Relaxed surfaces of Ge2Te2S (Cmc21)

Miller indices refer to the conventional cell with roughly a = 3.9 Å, b = 23.4 Å, c = 5.8 Å. A slab's termination, or an adsorbate's site, needn't be the most stable one. Unless it was free, the lattice is the bulk crystal's, which may come from another functional.

A (170) slab with Ge2S beyond the crystal's formula (20 Ge, 10 S and 18 Te atoms), relaxed in r2SCAN+rVV10:
48
Lattice="5.7799 0 0 0 17.7327 0 0 0 25.5081" pbc="T T F"
S 4.857 10.313 7.409
Ge 2.543 10.612 7.371
Te 2.363 13.402 7.362
Te 5.224 16.369 7.706
Ge 5.283 13.642 7.802
S 2.526 1.174 8.229
Ge 2.456 16.632 8.219
Te 0.523 4.289 8.399
Ge 0.309 1.604 8.523
Te 3.198 4.592 9.197
Ge 2.739 7.416 9.642
Ge 5.083 10.023 9.646
S 5.1 7.598 9.815
Te 2.177 10.395 10.091
Ge 2.356 13.462 10.318
Te 5.199 13.224 10.453
S 2.343 15.976 10.519
Ge 0.013 16.234 10.842
Te 0.275 1.296 11.274
Te 3.175 1.655 11.836
Ge 2.951 4.459 11.951
Ge 5.29 7.083 12.246
S 5.232 4.716 12.351
Te 2.335 7.384 12.383
Te 5.224 10.349 13.125
S 2.342 13.017 13.157
Ge 2.4 10.65 13.262
Ge 0.061 13.273 13.558
Te 0.285 16.078 13.672
Te 3.165 16.437 14.234
Ge 2.903 1.499 14.666
S 5.233 1.757 14.989
Te 2.309 4.509 15.055
Ge 5.246 4.271 15.19
Te 5.067 7.338 15.417
S 2.21 10.135 15.693
Ge 2.193 7.71 15.862
Ge 5.628 10.316 15.866
Te 0.308 13.141 16.311
Ge 3.199 16.129 16.985
Te 3.413 13.444 17.109
Ge 5.346 1.1 17.289
S 5.416 16.559 17.279
Ge 2.393 4.091 17.706
Te 2.334 1.364 17.802
Te 5.253 4.331 18.146
Ge 5.433 7.121 18.137
S 1.967 7.42 18.099

A (170) slab (16 Ge, 8 S and 16 Te atoms), relaxed in r2SCAN+rVV10:
40
Lattice="5.7799 0 0 0 17.7327 0 0 0 23.7254" pbc="T T F"
Te 2.557 11.036 7.164
Te 2.7 15.945 7.276
S 5.422 13.318 7.931
Ge 3.186 13.438 7.903
Ge 5.305 16.419 8.045
Te 5.038 1.426 8.076
Ge 2.232 1.704 8.602
S 2.318 3.968 8.598
Te 0.425 7.194 8.72
Ge 0.097 4.485 8.837
Te 3.032 7.64 9.599
Ge 2.865 10.422 9.778
Ge 5.482 12.94 10.211
S 5.242 10.459 10.311
Te 2.472 13.334 10.451
Te 5.128 16.141 10.748
S 2.183 1.19 10.984
Ge 2.262 16.431 11.02
Ge 5.613 1.392 11.257
Te 0.029 4.221 11.593
Te 2.919 4.651 12.133
Ge 2.723 7.481 12.468
S 5.073 7.683 12.742
Ge 5.152 10.174 12.706
Te 2.238 10.464 12.978
Te 5.362 13.271 13.275
S 2.352 16.146 13.414
Ge 2.592 13.665 13.514
Ge 5.755 16.183 13.947
Te 0.142 1.232 14.126
Ge 2.987 4.387 14.889
Te 3.315 1.678 15.005
S 5.208 4.904 15.128
Ge 5.122 7.168 15.123
Te 2.148 7.447 15.649
Ge 2.415 10.186 15.681
Ge 0.296 13.167 15.823
S 2.532 13.287 15.794
Te 5.59 10.66 16.449
Te 5.447 15.569 16.561

A (170) slab with Ge2S beyond the crystal's formula (40 Ge, 20 S and 38 Te atoms), relaxed in r2SCAN+rVV10:
98
Lattice="11.5597 0 0 0 17.7327 0 0 0 26.2795" pbc="T T F"
Te 6.012 7.795 6.725
Te 10.713 7.229 6.765
S 2.287 9.45 7.115
Ge 2.016 7.215 7.307
Ge 6.147 10.469 7.336
Ge 0.041 9.887 7.357
Te 0.184 12.923 7.351
S 8.503 10.322 7.47
Ge 8.392 8.113 7.688
Te 9.251 13.667 8.28
Te 2.522 14.212 8.298
Te 2.248 1.626 8.859
Ge 8.594 16.566 8.936
Te 8.159 1.708 8.951
S 5.056 16.367 9.044
Ge 2.834 16.749 9.227
S 10.928 16.746 9.16
Ge 5.249 1.803 9.374
Te 5.128 4.534 9.411
Te 10.964 4.386 9.475
Ge 10.985 1.483 9.572
S 2.17 6.988 9.733
S 8.164 7.361 9.82
Ge 8.184 4.389 9.874
Ge 2.357 4.531 9.911
Ge 5.812 7.606 9.941
Ge 11.404 7.229 10.161
Te 0.16 10.002 10.173
Te 5.961 10.377 10.2
Te 3.181 10.603 10.723
Te 9.013 10.525 10.944
Ge 8.859 13.263 10.979
Ge 2.798 13.343 11.095
Ge 5.301 16.036 11.368
S 5.149 13.599 11.472
Ge 11.043 16.074 11.522
S 11.092 13.601 11.562
Te 8.075 16.263 11.603
Te 2.285 16.316 11.788
Te 5.147 1.437 12.076
S 8.081 4.114 12.201
S 2.282 4.19 12.222
Te 10.932 1.379 12.269
Ge 2.309 1.526 12.338
Ge 8.075 1.497 12.266
Ge 5.748 4.421 12.483
Ge 11.492 4.353 12.516
Te 5.971 7.244 12.76
Te 0.149 7.155 12.906
Te 3.11 7.618 13.346
Te 8.843 7.572 13.453
Ge 2.848 10.421 13.789
Ge 8.697 10.394 13.78
Ge 5.226 13.259 13.929
S 5.211 10.649 14.046
S 11.024 10.597 14.059
Ge 11.016 13.285 14.102
Te 2.295 13.405 14.138
Te 8.084 13.35 14.093
Te 5.131 16.22 14.493
Te 10.927 16.223 14.674
S 2.364 1.219 14.793
S 7.999 1.17 14.77
Ge 8.132 16.464 14.847
Ge 2.32 16.424 14.926
Ge 5.672 1.442 15.073
Ge 0.128 1.56 15.434
Te 6.072 4.213 15.358
Te 0.265 4.311 15.418
Te 3.02 4.581 15.979
Te 8.771 4.603 16.157
Ge 2.904 7.396 16.157
Ge 8.66 7.395 16.278
S 5.288 7.546 16.355
Ge 11.109 10.223 16.365
Ge 5.324 10.263 16.354
S 11.007 7.676 16.532
Te 2.346 10.309 16.738
Te 8.117 10.346 16.811
Ge 8.175 13.095 16.796
Ge 2.328 13.262 16.845
Ge 5.679 15.749 17.041
S 2.19 15.794 17.226
S 7.901 16.134 17.193
Te 10.977 13.116 17.334
Te 5.13 13.097 17.395
Ge 11.38 15.91 17.382
Te 5.373 0.562 17.952
Te 0.558 1.205 18.105
Ge 5.379 6.774 18.545
Ge 2.944 4.62 18.776
S 5.286 4.567 18.812
Ge 11.434 7.49 18.883
Ge 8.775 4.76 19.047
Te 3.082 1.706 19.072
S 11.043 5.302 19.214
Te 7.811 7.337 19.352
Te 2.971 7.445 19.407

A (170) slab with Ge8Te10 beyond the crystal's formula (40 Ge, 16 S and 42 Te atoms), relaxed in r2SCAN+rVV10:
98
Lattice="11.5597 0 0 0 17.7327 0 0 0 27.2719" pbc="T T F"
Te 5.946 9.964 6.685
Te 3.482 10.785 7.613
Te 8.338 10.895 7.634
Ge 2.756 13.629 8.045
Ge 8.212 13.747 8.149
Te 2.14 16.635 8.051
Te 7.888 16.739 8.062
S 10.578 13.847 8.159
S 5.031 14.025 8.153
Ge 10.743 16.139 8.473
Ge 5.005 16.272 8.549
Te 5.691 2.401 8.602
Te 11.487 2.406 8.561
Ge 2.442 1.439 9.034
Ge 8.224 1.516 9.082
Te 6.461 6.842 9.053
Te 0.686 6.959 9.09
Ge 1.489 4.413 9.604
Ge 7.268 4.35 9.688
Te 3.279 7.431 10.029
Te 8.981 7.542 10.001
Ge 2.945 10.244 10.278
Ge 8.42 10.343 10.4
S 10.781 10.599 10.672
Te 2.197 13.284 10.743
Ge 10.893 13.166 10.81
Te 7.948 13.327 10.842
S 5.185 10.521 10.899
Ge 5.122 13.176 11.071
Te 10.766 16.233 11.213
Te 4.991 16.214 11.3
S 2.19 1.091 11.38
S 7.961 1.129 11.435
Ge 11.435 1.541 11.464
Ge 5.634 1.556 11.538
Ge 2.15 16.259 11.452
Ge 7.936 16.34 11.479
Te 0.368 4.285 12.103
Te 6.123 4.292 12.179
Ge 2.817 7.407 12.817
Ge 8.582 7.391 12.796
Te 3.021 4.62 12.932
Te 8.823 4.619 12.883
Ge 10.909 10.227 13.072
S 10.863 7.665 13.281
Ge 5.131 10.145 13.253
S 5.085 7.66 13.37
Te 2.165 10.434 13.407
Te 7.938 10.422 13.487
Te 10.835 13.227 13.727
Te 5.06 13.214 13.882
S 2.176 15.959 13.929
S 7.992 16.006 13.937
Ge 2.222 13.428 14.12
Ge 8.038 13.497 14.077
Te 0.147 1.279 14.324
Te 5.924 1.309 14.392
Ge 11.462 16.235 14.422
Ge 5.72 16.265 14.501
Te 9.037 1.618 15.11
Te 3.245 1.621 15.158
Ge 8.559 4.351 15.733
Ge 10.834 7.336 15.719
Ge 2.748 4.371 15.795
S 10.877 4.794 15.826
S 5.067 4.817 15.895
Ge 5.039 7.369 15.87
Te 2.1 7.419 16.001
Te 7.888 7.425 16.007
Ge 8.026 10.421 16.294
Ge 2.232 10.489 16.34
Te 10.85 10.32 16.368
S 8.107 13.143 16.424
Te 5.093 10.363 16.544
S 2.106 13.054 16.503
Ge 11.295 13.29 16.788
Ge 5.876 13.427 17.054
Te 0.326 16.091 17.218
Te 6.203 16.231 17.282
Ge 10.23 1.581 17.578
Ge 4.361 1.517 17.662
Ge 11.145 4.431 18.178
Ge 5.315 4.459 18.239
Te 3.595 16.695 18.179
Te 9.423 16.834 18.251
Te 2.786 3.512 18.707
Te 8.636 3.514 18.672
Ge 2.085 7.54 18.739
Ge 7.911 7.351 18.759
S 1.935 9.832 19.03
S 7.923 9.605 19.145
Ge 11.137 9.92 19.066
Te 10.816 6.932 19.207
Te 5.001 7.016 19.2
Ge 5.642 10.004 19.239
Te 11.253 12.757 19.583
Te 6.399 12.858 19.694
Te 8.878 13.678 20.582

A (170) slab with Ge2S beyond the crystal's formula (40 Ge, 20 S and 38 Te atoms), relaxed in r2SCAN+rVV10:
98
Lattice="11.5597 0 0 0 17.7327 0 0 0 26.2795" pbc="T T F"
Te 0.737 8.128 6.51
Te 6.508 8.106 6.595
Te 1.167 12.678 6.915
Te 6.862 12.644 7.1
Ge 3.204 7.435 7.604
Ge 9.029 7.409 7.58
Ge 1.564 10.23 7.679
Ge 7.314 10.192 7.823
S 3.709 9.74 7.892
S 9.48 9.719 7.921
Te 3.317 13.481 8.384
Te 9.061 13.584 8.498
Te 2.258 1.631 8.756
Ge 8.627 16.317 8.848
Ge 2.555 16.471 8.934
S 4.923 16.525 9.102
Ge 11.075 1.681 9.215
Te 11.067 4.448 9.154
Te 5.15 4.459 9.202
S 10.927 16.166 9.185
Ge 4.991 1.325 9.267
Ge 8.108 4.546 9.711
Ge 2.356 4.63 9.786
Ge 5.895 7.347 9.811
S 8.219 6.908 9.908
S 2.423 7.067 9.944
Ge 0.135 7.51 9.894
Te 0.419 10.297 10.125
Te 6.223 10.176 10.265
Ge 2.662 13.364 11.087
Ge 8.429 13.275 11.273
Te 8.716 10.493 11.37
Te 2.856 10.611 11.359
Ge 5.109 16.087 11.452
Ge 10.911 16.092 11.497
S 4.942 13.544 11.635
Te 7.921 16.239 11.587
Te 2.139 16.301 11.673
Te 10.813 1.447 11.93
S 10.724 13.483 11.859
Te 4.977 1.412 11.994
S 7.916 4.139 12.049
S 2.155 4.198 12.101
Ge 5.551 4.359 12.129
Ge 2.147 1.577 12.184
Ge 11.346 4.442 12.213
Ge 7.914 1.507 12.25
Te 5.591 7.214 12.633
Te 11.381 7.304 12.664
Te 8.159 7.632 13.638
Te 2.411 7.723 13.596
Ge 4.849 13.297 14.085
Ge 2.332 10.529 14.202
Ge 8.167 10.452 14.194
S 4.712 10.622 14.236
Ge 10.653 13.293 14.218
S 10.526 10.562 14.343
Te 7.64 13.393 14.321
Te 1.932 13.454 14.387
S 2.13 1.292 14.646
Te 4.967 16.254 14.623
S 7.906 1.258 14.656
Te 10.75 16.259 14.801
Ge 2.208 16.546 14.757
Ge 7.95 16.452 14.814
Ge 11.366 1.551 15.023
Te 5.802 4.3 15.005
Te 0.04 4.322 15.052
Ge 5.596 1.547 15.171
Te 8.898 4.64 15.73
Te 3.127 4.681 15.702
S 4.765 7.744 16.337
S 10.54 7.733 16.438
Ge 2.416 7.434 16.463
Ge 8.173 7.378 16.501
Ge 4.864 10.147 16.532
Ge 10.653 10.091 16.65
Te 1.957 10.248 17.13
Te 7.635 10.231 17.103
Ge 7.598 13.548 17.066
Ge 2.163 13.703 17.134
S 7.708 15.99 17.206
S 2.152 16.138 17.19
Ge 5.338 16.125 17.366
Ge 11.347 16.222 17.523
Te 4.871 13.243 17.557
Te 0.141 1.252 17.827
Te 5.972 1.43 17.944
Ge 9.567 4.367 18.31
Ge 3.789 4.473 18.296
S 0.156 4.891 18.506
S 5.935 5.003 18.46
Ge 5.404 7.289 18.7
Te 9.12 1.807 18.753
Te 3.414 1.948 18.84
Ge 11.165 7.174 18.809
Te 2.855 6.544 19.499
Te 8.636 6.377 19.6

A (170) slab with Ge2S beyond the crystal's formula (20 Ge, 10 S and 18 Te atoms), relaxed in r2SCAN+rVV10:
48
Lattice="5.7799 0 0 0 17.7327 0 0 0 26.2795" pbc="T T F"
Te 5.671 7.579 6.944
Ge 2.738 7.793 7.485
S 2.744 10.029 7.531
Ge 0.419 10.279 7.509
Te 2.409 13.999 8.471
Te 2.17 1.228 8.622
S 5.109 16.507 9.113
Ge 2.841 16.458 9.185
Ge 5.205 1.339 9.273
Te 5.22 4.406 9.354
Ge 2.423 4.623 9.786
S 2.435 7.074 9.846
Ge 0.06 7.321 9.92
Te 0.211 10.127 10.354
Te 2.904 10.619 11.017
Ge 2.776 13.392 11.105
Ge 5.277 15.981 11.474
S 5.167 13.502 11.567
Te 2.267 16.298 11.767
Te 5.112 1.405 12.024
S 2.248 4.181 12.116
Ge 2.292 1.552 12.272
Ge 5.663 4.336 12.289
Te 0.076 7.141 12.809
Te 2.966 7.646 13.47
Ge 2.773 10.451 13.991
Ge 5.182 13.235 14.007
S 5.138 10.606 14.164
Te 2.223 13.382 14.255
Te 5.157 16.222 14.513
S 2.277 1.285 14.713
Ge 2.387 16.539 14.805
Ge 5.666 1.395 15.174
Te 0.014 4.168 15.262
Te 3.101 4.66 15.926
Ge 2.95 7.466 16.36
S 5.325 7.713 16.434
Ge 5.313 10.164 16.494
Te 2.33 10.381 16.925
Ge 2.315 13.448 17.007
Ge 5.731 16.061 17.094
S 2.219 16.013 17.167
Te 5.06 13.559 17.658
Te 5.299 0.788 17.809
S 5.634 4.758 18.749
Ge 3.309 4.508 18.77
Ge 5.628 6.994 18.794
Te 2.782 7.208 19.336
